Relaxed structures from a DFT study of these cases:
- dicarbonyl(methylcyclopentadienyl)(nitrosyl)molybdenum adsorbed on a full inhibitor layer of acetic acid (bound by AcOH → C2H3O2* + ½ H2; 5.6 per nm²) on bare TiN(100)
- the reaction [C2H3O2]* + Mo(MeCp)(CO)2(NO) → [C2H3O2]Mo(MeCp)(CO)(NO)* + CO (Mo(MeCp)(CO)2(NO) = dicarbonyl(methylcyclopentadienyl)(nitrosyl)molybdenum) at a full inhibitor layer of acetic acid (bound by AcOH → C2H3O2* + ½ H2; 5.6 per nm²) on bare TiN(100)
- the reaction Mo(MeCp)(CO)2(NO) → O* + C8H7MoNO2* (Mo(MeCp)(CO)2(NO) = dicarbonyl(methylcyclopentadienyl)(nitrosyl)molybdenum) at a full inhibitor layer of acetic acid (bound by AcOH → C2H3O2* + ½ H2; 5.6 per nm²) on bare TiN(100)
- dicarbonyl(methylcyclopentadienyl)(nitrosyl)molybdenum adsorbed on a full inhibitor layer of acetic acid (bound by AcOH → C2H3O2* + ½ H2; 5.6 per nm²), less one molecule per cell, on bare TiN(100)
- the reaction Mo(MeCp)(CO)2(NO) → O* + C8H7MoNO2* (Mo(MeCp)(CO)2(NO) = dicarbonyl(methylcyclopentadienyl)(nitrosyl)molybdenum) at a full inhibitor layer of acetic acid (bound by AcOH → C2H3O2* + ½ H2; 5.6 per nm²), less one molecule per cell, on bare TiN(100)

They can include metastable forms and reference structures, such as a clean host or a free molecule. Learned potentials proposed many of the starting structures, and made any amorphous part.

A slab (C27H37MoN81O22Ti80), relaxed in r2SCAN+rVV10 with the first 80 atoms held:
248
Lattice="13.3585 0 0 0 13.3585 0 0 0 30" pbc="T T F"
N 0 0 6
N 6.679 0 6
Ti 4.676 0.668 6
Ti 11.355 0.668 6
N 2.672 1.336 6
N 9.351 1.336 6
Ti 0.668 2.004 6
Ti 7.347 2.004 6
N 5.343 2.672 6
N 12.023 2.672 6
Ti 3.34 3.34 6
Ti 10.019 3.34 6
N 1.336 4.008 6
N 8.015 4.008 6
Ti 6.011 4.676 6
Ti 12.691 4.676 6
N 4.008 5.343 6
N 10.687 5.343 6
Ti 2.004 6.011 6
Ti 8.683 6.011 6
N 0 6.679 6
N 6.679 6.679 6
Ti 4.676 7.347 6
Ti 11.355 7.347 6
N 2.672 8.015 6
N 9.351 8.015 6
Ti 0.668 8.683 6
Ti 7.347 8.683 6
N 5.343 9.351 6
N 12.023 9.351 6
Ti 3.34 10.019 6
Ti 10.019 10.019 6
N 1.336 10.687 6
N 8.015 10.687 6
Ti 6.011 11.355 6
Ti 12.691 11.355 6
N 4.008 12.023 6
N 10.687 12.023 6
Ti 2.004 12.691 6
Ti 8.683 12.691 6
Ti 0 0 8.112
Ti 6.679 0 8.112
N 4.676 0.668 8.112
N 11.355 0.668 8.112
Ti 2.672 1.336 8.112
Ti 9.351 1.336 8.112
N 0.668 2.004 8.112
N 7.347 2.004 8.112
Ti 5.343 2.672 8.112
Ti 12.023 2.672 8.112
N 3.34 3.34 8.112
N 10.019 3.34 8.112
Ti 1.336 4.008 8.112
Ti 8.015 4.008 8.112
N 6.011 4.676 8.112
N 12.691 4.676 8.112
Ti 4.008 5.343 8.112
Ti 10.687 5.343 8.112
N 2.004 6.011 8.112
N 8.683 6.011 8.112
Ti 0 6.679 8.112
Ti 6.679 6.679 8.112
N 4.676 7.347 8.112
N 11.355 7.347 8.112
Ti 2.672 8.015 8.112
Ti 9.351 8.015 8.112
N 0.668 8.683 8.112
N 7.347 8.683 8.112
Ti 5.343 9.351 8.112
Ti 12.023 9.351 8.112
N 3.34 10.019 8.112
N 10.019 10.019 8.112
Ti 1.336 10.687 8.112
Ti 8.015 10.687 8.112
N 6.011 11.355 8.112
N 12.691 11.355 8.112
Ti 4.008 12.023 8.112
Ti 10.687 12.023 8.112
N 2.004 12.691 8.112
N 8.683 12.691 8.112
Ti 4.674 0.669 10.223
Ti 11.361 0.664 10.224
Ti 0.661 2.002 10.225
Ti 7.357 1.998 10.213
N 5.346 2.672 10.248
Ti 3.338 3.34 10.226
Ti 10.022 3.34 10.223
N 8.016 4.005 10.248
Ti 6.01 4.678 10.205
Ti 12.692 4.678 10.239
Ti 2.004 6.013 10.228
Ti 8.685 6.007 10.219
N 6.675 6.681 10.248
Ti 11.361 7.349 10.226
Ti 4.663 7.358 10.222
Ti 0.659 8.674 10.229
Ti 7.343 8.68 10.225
Ti 3.353 10.02 10.245
Ti 10.016 10.007 10.221
N 1.339 10.691 10.25
Ti 6.007 11.355 10.218
Ti 12.68 11.36 10.221
Ti 2.013 12.711 10.232
Ti 8.689 12.685 10.226
N 6.683 13.357 10.244
N 2.671 1.343 10.255
N 9.357 1.333 10.258
N 12.022 2.673 10.26
N 1.334 4.007 10.263
N 4.006 5.347 10.253
N 10.689 5.344 10.26
N 0.001 6.677 10.261
N 2.665 8.021 10.266
N 9.35 8.008 10.256
N 5.344 9.353 10.256
N 12.021 9.353 10.266
N 8.014 10.684 10.256
N 4.007 12.025 10.267
N 10.683 12.019 10.253
N 0.005 13.356 10.261
N 6.012 4.676 12.234
Ti 1.349 10.699 12.246
N 6.015 11.356 12.244
Ti 6.704 0.002 12.341
N 11.361 0.641 12.285
N 4.672 0.705 12.281
N 0.646 1.998 12.284
N 7.368 1.979 12.274
Ti 5.351 2.676 12.349
N 3.373 3.358 12.295
N 10.004 3.364 12.281
N 2.02 5.985 12.283
N 8.651 5.993 12.284
N 4.657 7.375 12.286
N 11.377 7.36 12.298
N 7.355 8.648 12.287
N 0.65 8.719 12.312
N 9.983 9.998 12.271
N 12.711 11.352 12.275
N 2.024 12.694 12.347
N 8.685 12.685 12.349
Ti 2.671 1.348 12.367
Ti 9.36 1.324 12.378
Ti 12.019 2.667 12.374
Ti 1.34 4.003 12.379
Ti 8.006 4.003 12.351
N 12.689 4.673 12.357
Ti 4.021 5.346 12.358
Ti 10.686 5.343 12.378
Ti 6.672 6.676 12.35
Ti 13.353 6.69 12.382
Ti 2.658 8.026 12.392
Ti 9.345 7.99 12.372
Ti 5.33 9.357 12.374
Ti 12.022 9.368 12.405
N 3.336 10.03 12.397
Ti 8.005 10.669 12.369
Ti 4.026 12.047 12.391
Ti 10.686 12.024 12.365
Ti 0.007 13.343 12.412
O 10.756 11.696 14.345
O 6.442 13.279 14.336
O 9.66 1.551 14.384
O 2.564 1.67 14.386
O 11.661 2.57 14.379
O 5.684 2.809 14.372
O 1.551 3.677 14.394
O 7.69 3.824 14.372
O 4.35 5.527 14.385
O 10.472 5.641 14.376
O 6.352 6.547 14.37
O 0.347 6.745 14.362
O 9.445 7.638 14.389
O 2.353 7.747 14.401
O 5.676 9.476 14.385
O 11.684 9.659 14.385
O 7.697 10.453 14.378
O 4.416 12.325 14.409
O 0.002 13.306 14.371
C 6.713 3.264 14.95
C 1.433 7.047 14.934
C 11.012 10.592 14.919
C 10.603 2.178 14.951
C 2.113 2.699 14.967
C 5.323 6.102 14.956
C 9.903 6.607 14.966
C 6.723 9.892 14.962
C 5.411 12.889 14.954
C 0.074 12.732 15.499
O 0.393 11.521 15.619
H 3.212 11.651 16.049
H 2.33 5.593 16.095
H 3.302 9.021 16.169
H 9.77 9.518 16.204
C 1.686 6.455 16.28
C 10.429 10.384 16.275
H 12.999 1.264 16.374
C 10.419 2.532 16.395
C 6.799 3.111 16.44
H 9.709 3.363 16.42
C 5.243 6.301 16.441
C 9.709 6.484 16.446
C 6.83 9.678 16.441
C 5.392 13.126 16.435
C 2.3 2.782 16.454
H 7.451 2.258 16.64
H 3.238 3.317 16.631
H 8.717 6.046 16.6
H 4.728 7.25 16.616
H 7.342 8.722 16.589
H 9.86 11.261 16.573
H 6.321 0.233 16.748
C 13.088 0.227 16.685
H 4.545 0.413 16.675
H 0.756 6.132 16.737
H 11.353 2.858 16.845
H 9.987 1.697 16.945
H 2.384 1.788 16.887
H 5.821 2.915 16.873
H 1.493 3.346 16.918
H 7.257 3.99 16.892
H 4.665 5.51 16.915
H 10.46 5.827 16.876
H 6.238 6.373 16.876
H 2.215 7.152 16.922
H 9.745 7.457 16.929
H 5.842 9.617 16.895
H 7.432 10.457 16.903
C 3.047 11.076 16.948
C 3.084 9.669 17.007
H 11.21 10.164 16.998
H 5.242 12.189 16.97
H 12.139 13.236 17.099
O 12.47 7.921 17.155
N 13.135 8.91 17.193
Mo 0.835 10.344 17.421
H 0.47 0.113 17.475
C 2.677 11.584 18.222
C 2.678 9.294 18.33
H 2.602 12.624 18.504
H 2.598 8.29 18.721
C 12.929 11.093 18.672
C 2.437 10.471 19.096
O 12.264 11.504 19.54
C 2.161 10.536 20.561
H 1.525 11.387 20.808
H 1.656 9.633 20.903
H 3.094 10.637 21.124

A slab (C26H34MoN81O21Ti80), relaxed in r2SCAN+rVV10 with the first 80 atoms held:
243
Lattice="13.3585 0 0 0 13.3585 0 0 0 27.5" pbc="T T F"
N 0 0 6
N 6.679 0 6
Ti 4.676 0.668 6
Ti 11.355 0.668 6
N 2.672 1.336 6
N 9.351 1.336 6
Ti 0.668 2.004 6
Ti 7.347 2.004 6
N 5.343 2.672 6
N 12.023 2.672 6
Ti 3.34 3.34 6
Ti 10.019 3.34 6
N 1.336 4.008 6
N 8.015 4.008 6
Ti 6.011 4.676 6
Ti 12.691 4.676 6
N 4.008 5.343 6
N 10.687 5.343 6
Ti 2.004 6.011 6
Ti 8.683 6.011 6
N 0 6.679 6
N 6.679 6.679 6
Ti 4.676 7.347 6
Ti 11.355 7.347 6
N 2.672 8.015 6
N 9.351 8.015 6
Ti 0.668 8.683 6
Ti 7.347 8.683 6
N 5.343 9.351 6
N 12.023 9.351 6
Ti 3.34 10.019 6
Ti 10.019 10.019 6
N 1.336 10.687 6
N 8.015 10.687 6
Ti 6.011 11.355 6
Ti 12.691 11.355 6
N 4.008 12.023 6
N 10.687 12.023 6
Ti 2.004 12.691 6
Ti 8.683 12.691 6
Ti 0 0 8.112
Ti 6.679 0 8.112
N 4.676 0.668 8.112
N 11.355 0.668 8.112
Ti 2.672 1.336 8.112
Ti 9.351 1.336 8.112
N 0.668 2.004 8.112
N 7.347 2.004 8.112
Ti 5.343 2.672 8.112
Ti 12.023 2.672 8.112
N 3.34 3.34 8.112
N 10.019 3.34 8.112
Ti 1.336 4.008 8.112
Ti 8.015 4.008 8.112
N 6.011 4.676 8.112
N 12.691 4.676 8.112
Ti 4.008 5.343 8.112
Ti 10.687 5.343 8.112
N 2.004 6.011 8.112
N 8.683 6.011 8.112
Ti 0 6.679 8.112
Ti 6.679 6.679 8.112
N 4.676 7.347 8.112
N 11.355 7.347 8.112
Ti 2.672 8.015 8.112
Ti 9.351 8.015 8.112
N 0.668 8.683 8.112
N 7.347 8.683 8.112
Ti 5.343 9.351 8.112
Ti 12.023 9.351 8.112
N 3.34 10.019 8.112
N 10.019 10.019 8.112
Ti 1.336 10.687 8.112
Ti 8.015 10.687 8.112
N 6.011 11.355 8.112
N 12.691 11.355 8.112
Ti 4.008 12.023 8.112
Ti 10.687 12.023 8.112
N 2.004 12.691 8.112
N 8.683 12.691 8.112
Ti 4.67 0.668 10.215
Ti 11.349 0.652 10.245
N 9.355 1.333 10.246
Ti 0.676 2.001 10.226
Ti 7.355 1.995 10.222
N 5.345 2.671 10.234
N 12.02 2.673 10.247
Ti 10.005 3.347 10.248
Ti 3.338 3.35 10.212
Ti 6.022 4.677 10.21
Ti 12.694 4.692 10.246
Ti 2.001 6.014 10.226
Ti 8.686 5.999 10.232
Ti 11.357 7.342 10.232
Ti 4.667 7.357 10.223
Ti 0.666 8.686 10.231
Ti 7.348 8.673 10.224
Ti 3.342 10.022 10.232
Ti 10.016 10.018 10.223
Ti 6.012 11.351 10.215
Ti 12.691 11.361 10.218
Ti 2.006 12.697 10.22
Ti 8.681 12.685 10.235
N 0 0.003 10.258
N 2.673 1.342 10.25
N 1.333 4.009 10.258
N 8.014 4.001 10.266
N 4.01 5.35 10.25
N 10.687 5.341 10.269
N 0.002 6.684 10.261
N 6.677 6.678 10.252
N 2.668 8.02 10.26
N 9.352 8.008 10.258
N 5.343 9.351 10.257
N 12.021 9.352 10.258
N 1.338 10.69 10.252
N 8.014 10.681 10.254
N 4.008 12.023 10.252
N 10.684 12.018 10.255
N 6.678 13.356 10.252
Ti 12.021 2.674 12.236
N 6.009 4.673 12.241
N 6.01 11.354 12.245
N 12.691 11.361 12.249
N 4.665 0.697 12.274
Ti 9.35 1.317 12.315
N 0.646 1.998 12.315
N 7.344 1.973 12.278
Ti 5.341 2.67 12.325
N 3.369 3.358 12.268
N 2.019 5.994 12.288
N 8.654 5.986 12.314
N 4.66 7.376 12.287
N 11.381 7.366 12.29
N 7.357 8.645 12.287
N 0.655 8.718 12.304
N 9.991 10 12.287
N 2.035 12.715 12.281
N 11.368 0.667 12.373
Ti 2.669 1.356 12.357
N 10.019 3.339 12.384
Ti 1.349 4.006 12.367
Ti 7.997 3.986 12.39
N 12.695 4.668 12.383
Ti 10.674 5.337 12.391
Ti 4.019 5.351 12.352
Ti 0.008 6.685 12.374
Ti 6.675 6.665 12.358
Ti 2.663 8.03 12.375
Ti 9.341 7.998 12.367
Ti 5.342 9.356 12.37
Ti 12.018 9.371 12.366
N 3.344 10.027 12.36
Ti 1.344 10.695 12.353
Ti 8.016 10.678 12.364
Ti 4.011 12.041 12.361
Ti 10.68 12.021 12.366
N 8.673 12.674 12.351
Ti 13.355 13.35 12.37
Ti 6.673 13.35 12.36
O 5.571 2.776 14.331
O 2.631 1.72 14.396
O 7.603 3.727 14.429
O 1.673 3.754 14.382
O 4.328 5.539 14.383
O 10.621 5.757 14.41
O 6.336 6.55 14.376
O 0.335 6.825 14.403
O 9.556 7.736 14.389
O 2.345 7.836 14.396
O 5.713 9.476 14.397
O 11.85 9.713 14.401
O 7.738 10.45 14.373
O 1.273 11.027 14.366
O 10.822 11.712 14.375
O 4.304 12.245 14.377
O 0.282 13.04 14.412
O 6.33 13.22 14.383
O 9.318 1.256 14.491
C 2.303 2.811 14.945
C 10.273 6.85 14.942
C 0.938 12.096 14.944
C 6.595 3.177 14.957
C 5.291 6.134 14.951
C 1.366 7.288 14.975
C 6.78 9.862 14.954
C 11.308 10.708 14.965
C 5.3 12.766 14.957
H 13.086 1.859 15.127
N 9.831 1.819 15.409
H 12.69 4.525 15.506
C 12.878 2.362 16.062
H 11.616 7.899 16.126
H 3.669 3.587 16.317
C 12.672 3.755 16.264
C 10.816 7.176 16.3
C 2.728 3.034 16.367
C 6.575 2.967 16.444
C 5.163 6.409 16.421
C 6.958 9.574 16.416
C 1.351 12.245 16.382
C 1.449 7.129 16.466
H 4.675 7.384 16.512
H 7.524 8.64 16.482
C 11.203 10.7 16.465
C 5.237 12.849 16.456
H 2.161 11.554 16.603
H 1.658 13.273 16.568
H 4.498 0.25 16.717
H 5.667 2.448 16.736
H 7.446 2.378 16.733
H 1.932 6.166 16.659
H 10.266 10.2 16.723
Mo 10.684 2.607 16.791
H 11.223 6.292 16.781
H 11.159 11.72 16.844
H 2.902 2.09 16.88
H 1.995 3.637 16.9
C 9.46 4.159 16.904
H 4.533 5.667 16.908
H 6.143 6.465 16.891
H 0.455 7.107 16.908
H 10.055 7.642 16.924
H 2.059 7.916 16.904
H 6 9.437 16.913
H 12.023 10.142 16.914
H 7.538 10.363 16.891
H 4.887 11.9 16.862
H 6.203 13.119 16.877
H 6.647 3.923 16.961
O 8.804 5.097 17.026
H 0.501 12.013 17.028
C 12.79 1.71 17.324
H 12.912 0.654 17.505
C 12.464 3.948 17.662
C 9.61 1.679 18.167
H 12.278 4.893 18.152
C 12.542 2.698 18.324
O 9.023 1.114 18.984
C 12.458 2.465 19.797
H 12.041 1.483 20.022
H 0.096 2.512 20.243
H 11.839 3.218 20.284

A slab (C26H34MoN81O21Ti80), relaxed in r2SCAN+rVV10 with the first 80 atoms held:
243
Lattice="13.3585 0 0 0 13.3585 0 0 0 27.5" pbc="T T F"
N 0 0 6
N 6.679 0 6
Ti 4.676 0.668 6
Ti 11.355 0.668 6
N 2.672 1.336 6
N 9.351 1.336 6
Ti 0.668 2.004 6
Ti 7.347 2.004 6
N 5.343 2.672 6
N 12.023 2.672 6
Ti 3.34 3.34 6
Ti 10.019 3.34 6
N 1.336 4.008 6
N 8.015 4.008 6
Ti 6.011 4.676 6
Ti 12.691 4.676 6
N 4.008 5.343 6
N 10.687 5.343 6
Ti 2.004 6.011 6
Ti 8.683 6.011 6
N 0 6.679 6
N 6.679 6.679 6
Ti 4.676 7.347 6
Ti 11.355 7.347 6
N 2.672 8.015 6
N 9.351 8.015 6
Ti 0.668 8.683 6
Ti 7.347 8.683 6
N 5.343 9.351 6
N 12.023 9.351 6
Ti 3.34 10.019 6
Ti 10.019 10.019 6
N 1.336 10.687 6
N 8.015 10.687 6
Ti 6.011 11.355 6
Ti 12.691 11.355 6
N 4.008 12.023 6
N 10.687 12.023 6
Ti 2.004 12.691 6
Ti 8.683 12.691 6
Ti 0 0 8.112
Ti 6.679 0 8.112
N 4.676 0.668 8.112
N 11.355 0.668 8.112
Ti 2.672 1.336 8.112
Ti 9.351 1.336 8.112
N 0.668 2.004 8.112
N 7.347 2.004 8.112
Ti 5.343 2.672 8.112
Ti 12.023 2.672 8.112
N 3.34 3.34 8.112
N 10.019 3.34 8.112
Ti 1.336 4.008 8.112
Ti 8.015 4.008 8.112
N 6.011 4.676 8.112
N 12.691 4.676 8.112
Ti 4.008 5.343 8.112
Ti 10.687 5.343 8.112
N 2.004 6.011 8.112
N 8.683 6.011 8.112
Ti 0 6.679 8.112
Ti 6.679 6.679 8.112
N 4.676 7.347 8.112
N 11.355 7.347 8.112
Ti 2.672 8.015 8.112
Ti 9.351 8.015 8.112
N 0.668 8.683 8.112
N 7.347 8.683 8.112
Ti 5.343 9.351 8.112
Ti 12.023 9.351 8.112
N 3.34 10.019 8.112
N 10.019 10.019 8.112
Ti 1.336 10.687 8.112
Ti 8.015 10.687 8.112
N 6.011 11.355 8.112
N 12.691 11.355 8.112
Ti 4.008 12.023 8.112
Ti 10.687 12.023 8.112
N 2.004 12.691 8.112
N 8.683 12.691 8.112
Ti 4.678 0.674 10.215
Ti 11.336 0.681 10.245
N 2.669 1.343 10.248
N 9.357 1.332 10.239
Ti 0.652 2.004 10.232
Ti 7.384 1.99 10.229
N 5.352 2.67 10.243
Ti 3.331 3.347 10.21
Ti 6.01 4.674 10.209
N 4.005 5.349 10.247
Ti 1.996 6.013 10.225
Ti 8.685 5.998 10.234
Ti 11.359 7.342 10.228
Ti 4.666 7.359 10.22
Ti 0.664 8.69 10.222
Ti 7.348 8.672 10.222
Ti 3.343 10.024 10.23
Ti 10.01 10.009 10.222
N 1.338 10.692 10.248
Ti 6.018 11.353 10.216
Ti 12.689 11.364 10.22
Ti 2.012 12.699 10.216
Ti 8.695 12.708 10.231
N 6.683 -0.001 10.252
N 13.355 0.003 10.269
N 12.019 2.671 10.255
Ti 10.02 3.315 10.253
N 1.33 4.008 10.261
N 8.016 4.001 10.266
Ti 12.682 4.667 10.251
N 10.685 5.333 10.27
N 6.676 6.677 10.252
N 13.357 6.677 10.261
N 2.666 8.02 10.256
N 9.351 8.004 10.256
N 5.344 9.354 10.254
N 12.019 9.352 10.255
N 8.018 10.688 10.257
N 4.012 12.026 10.252
N 10.686 12.02 10.259
N 5.998 4.677 12.233
N 6.016 11.356 12.244
N 11.367 0.631 12.32
N 4.671 0.7 12.274
N 0.663 1.989 12.294
N 7.359 1.974 12.295
Ti 5.331 2.666 12.334
N 3.366 3.359 12.272
N 9.994 3.355 12.326
Ti 4.012 5.35 12.346
N 2.014 5.996 12.291
N 8.647 5.988 12.311
N 4.653 7.383 12.275
N 11.374 7.355 12.294
N 7.355 8.65 12.288
N 0.654 8.719 12.286
N 9.991 9.994 12.284
N 12.693 11.358 12.252
N 2.039 12.711 12.274
N 8.68 12.675 12.342
Ti 2.672 1.357 12.355
Ti 12.048 2.673 12.439
Ti 1.348 4.009 12.38
Ti 7.987 3.988 12.377
N 12.699 4.685 12.368
Ti 10.676 5.347 12.386
Ti 0.005 6.677 12.378
Ti 6.668 6.675 12.355
Ti 2.661 8.03 12.368
Ti 9.344 7.988 12.366
Ti 5.342 9.365 12.362
Ti 12.021 9.362 12.364
N 3.347 10.029 12.353
Ti 1.344 10.692 12.352
Ti 8.014 10.662 12.362
Ti 4.02 12.044 12.359
Ti 10.688 12.012 12.367
Ti 0.014 13.34 12.392
Ti 6.69 13.356 12.351
Ti 9.364 1.321 12.742
O 5.534 2.83 14.333
O 1.272 10.993 14.349
O 9.535 1.386 14.433
O 2.6 1.686 14.373
N 11.89 2.554 14.416
O 1.607 3.703 14.39
O 7.485 3.932 14.43
O 4.274 5.619 14.362
O 10.521 5.669 14.403
O 6.268 6.647 14.386
O 0.296 6.903 14.382
O 9.515 7.682 14.406
O 2.304 7.912 14.388
O 5.695 9.528 14.394
O 11.815 9.65 14.387
O 7.735 10.47 14.371
O 10.794 11.651 14.377
O 4.325 12.275 14.382
O 0.349 13.034 14.407
O 6.347 13.255 14.372
C 6.408 3.517 14.941
C 5.16 6.341 14.912
C 11.171 10.589 14.946
C 1.01 12.089 14.928
C 2.186 2.733 14.954
C 10.079 6.706 14.979
C 1.261 7.485 14.96
C 6.741 9.953 14.958
C 5.302 12.845 14.95
Mo 10.938 2.269 15.836
H 7.946 1.647 16.043
H 4.437 7.906 16.072
C 4.841 6.907 16.262
H 2.618 11.941 16.254
C 1.572 12.235 16.31
C 2.399 2.812 16.438
C 6.061 3.842 16.371
H 5.007 4.103 16.408
H 8.729 4.194 16.441
C 1.117 7.708 16.436
H 9.989 9.639 16.381
C 10.778 10.394 16.38
C 5.202 13.061 16.434
C 11.846 0.652 16.501
C 10.291 6.799 16.462
C 6.848 9.82 16.451
H 4.422 0.446 16.608
H 11.168 7.431 16.621
H 0.324 8.448 16.572
H 3.37 2.389 16.689
C 12.309 3.456 16.736
H 7.41 8.904 16.652
H 1.474 13.25 16.68
H 6.146 0.057 16.842
C 8.63 1.996 16.798
H 2.316 3.838 16.785
H 6.67 4.647 16.769
H 4.083 6.314 16.767
H 10.397 11.317 16.806
H 1.629 2.216 16.936
H 10.493 5.818 16.882
H 0.797 6.784 16.919
H 5.739 7.006 16.87
H 2.038 8.084 16.873
H 5.868 9.734 16.913
H 7.408 10.658 16.863
H 4.892 12.141 16.93
H 6.207 2.955 16.988
C 9.077 3.329 16.981
H 9.438 7.269 16.95
H 11.615 10.014 16.965
H 1.06 11.547 16.985
O 12.306 13.089 17.012
O 13.077 4.191 17.169
H 9.284 0.094 17.727
C 9.367 1.17 17.661
C 10.032 3.314 18.037
C 10.23 1.985 18.456
H 10.528 4.178 18.454
H 11.431 0.488 19.412
C 11.131 1.527 19.551
H 12.035 2.138 19.606
H 10.631 1.597 20.521
